Relaxed crystal structures

HoNi5Si3 (Pnma), relaxed in r2SCAN:
{"group": "Pnma", "cell": {"a": 18.53, "b": 3.755, "c": 6.567}, "sites": [["Ho", "4c", 0.1439, 0.25, 0.1234], ["Ni", "4c", 0.0154, 0.25, 0.3847], ["Ni", "4c", 0.1152, 0.25, 0.6446], ["Ni", "4c", 0.2934, 0.25, 0.9317], ["Ni", "4c", 0.3006, 0.25, 0.3161], ["Ni", "4c", 0.4945, 0.25, 0.6341], ["Si", "4c", 0.2375, 0.25, 0.6228], ["Si", "4c", 0.414, 0.25, 0.9199], ["Si", "4c", 0.4259, 0.25, 0.3444]]}

Ho3Ni6Si2 (Im-3m), relaxed in r2SCAN:
{"group": "Im-3m", "cell": {"a": 8.672}, "sites": [["Ho", "12e", 0.2873, 0, 0], ["Ni", "24h", 0, 0.3303, 0.3303], ["Si", "8c", 0.25, 0.25, 0.25]]}

Ho3Ni6Al2 (Im-3m), relaxed in r2SCAN:
{"group": "Im-3m", "cell": {"a": 8.822}, "sites": [["Ho", "12e", 0.2942, 0, 0], ["Ni", "24h", 0, 0.3344, 0.3344], ["Al", "8c", 0.25, 0.25, 0.25]]}

Ho6Ni16Si7 (Fm-3m), relaxed in r2SCAN:
{"group": "Fm-3m", "cell": {"a": 11.633}, "sites": [["Ho", "24e", 0.2111, 0, 0], ["Ni", "32f", 0.1717, 0.1717, 0.1717], ["Ni", "32f", 0.3789, 0.3789, 0.3789], ["Si", "4b", 0.5, 0.5, 0.5], ["Si", "24d", 0, 0.25, 0.25]]}

Ho3Ni6Ge2 (Im-3m), relaxed in r2SCAN:
{"group": "Im-3m", "cell": {"a": 8.751}, "sites": [["Ho", "12e", 0.2879, 0, 0], ["Ni", "24h", 0, 0.3351, 0.3351], ["Ge", "8c", 0.25, 0.25, 0.25]]}

Ho3Ni6Ga2 (Im-3m), relaxed in r2SCAN:
{"group": "Im-3m", "cell": {"a": 8.791}, "sites": [["Ho", "12e", 0.2929, 0, 0], ["Ni", "24h", 0, 0.3362, 0.3362], ["Ga", "8c", 0.25, 0.25, 0.25]]}

Ho6Ni13Ga3 (R-3m), relaxed in r2SCAN:
{"group": "R-3m", "cell": {"a": 12.403, "c": 7.552}, "sites": [["Ho", "18h", 0.0964, 0.1928, 0.2006], ["Ni", "18h", 0.8882, 0.7764, 0.4488], ["Ni", "18f", 0.3359, 0, 0], ["Ni", "3b", 0, 0, 0.5], ["Ga", "9d", 0.5, 0, 0.5]]}

Ho6Ni13Ga3C (R-3m), no spin, relaxed in r2SCAN:
{"group": "R-3m", "cell": {"a": 12.374, "c": 7.539}, "sites": [["Ho", "18h", 0.0929, 0.1858, 0.1952], ["Ni", "18h", 0.888, 0.776, 0.4482], ["Ni", "18f", 0.3356, 0, 0], ["Ni", "3b", 0, 0, 0.5], ["Ga", "9d", 0.5, 0, 0.5], ["C", "3a", 0, 0, 0]]}

Ho6Ni13Si3 (R-3m), relaxed in r2SCAN:
{"group": "R-3m", "cell": {"a": 12.326, "c": 7.433}, "sites": [["Ho", "18h", 0.0957, 0.1914, 0.1958], ["Ni", "18h", 0.8885, 0.777, 0.4417], ["Ni", "18f", 0.3291, 0, 0], ["Ni", "3b", 0, 0, 0.5], ["Si", "9d", 0.5, 0, 0.5]]}

Ho6Ni13Ga3 (P-3m1), relaxed in r2SCAN:
{"group": "P-3m1", "cell": {"a": 5.054, "c": 44.01}, "sites": [["Ga", "1a", 0, 0, 0], ["Ho", "2d", "1/3", "2/3", 0.0159], ["Ni", "6i", 0.8299, 0.1701, 0.0449], ["Ho", "2d", "1/3", "2/3", 0.0892], ["Ni", "2c", 0, 0, 0.0892], ["Ni", "2d", "2/3", "1/3", 0.0891], ["Ni", "6i", 0.8359, 0.1641, 0.1335], ["Ho", "2d", "1/3", "2/3", 0.1626], ["Ga", "2d", "2/3", "1/3", 0.1797], ["Ho", "2c", 0, 0, 0.1913], ["Ni", "6i", 0.4998, 0.5002, 0.2253], ["Ho", "2c", 0, 0, 0.2588], ["Ga", "2d", "1/3", "2/3", 0.2714], ["Ho", "2d", "2/3", "1/3", 0.2893], ["Ni", "6i", 0.167, 0.833, 0.3181], ["Ho", "2d", "2/3", "1/3", 0.3629], ["Ga", "2c", 0, 0, 0.3627], ["Ni", "2d", "1/3", "2/3", 0.3626], ["Ni", "6i", 0.1669, 0.8331, 0.4073], ["Ho", "2d", "2/3", "1/3", 0.4366], ["Ga", "2d", "1/3", "2/3", 0.4539], ["Ho", "2c", 0, 0, 0.4663], ["Ni", "3f", 0.5, 0, 0.5]]}

Ho6Ni13Ga3 (Cmcm), relaxed in r2SCAN:
{"group": "Cmcm", "cell": {"a": 12.404, "b": 12.358, "c": 8.758}, "sites": [["Ho", "8f", 0, 0.2452, 0.543], ["Ho", "8g", 0.147, 0.3961, 0.25], ["Ho", "8g", 0.1424, 0.0991, 0.25], ["Ni", "4c", 0, 0.5888, 0.25], ["Ni", "4c", 0, 0.9155, 0.25], ["Ni", "8g", 0.3358, 0.2486, 0.25], ["Ni", "16h", 0.1679, 0.4182, 0.5876], ["Ni", "16h", 0.1676, 0.082, 0.5835], ["Ni", "4a", 0, 0, 0], ["Ga", "4b", 0, 0.5, 0], ["Ga", "8d", 0.25, 0.25, 0]]}
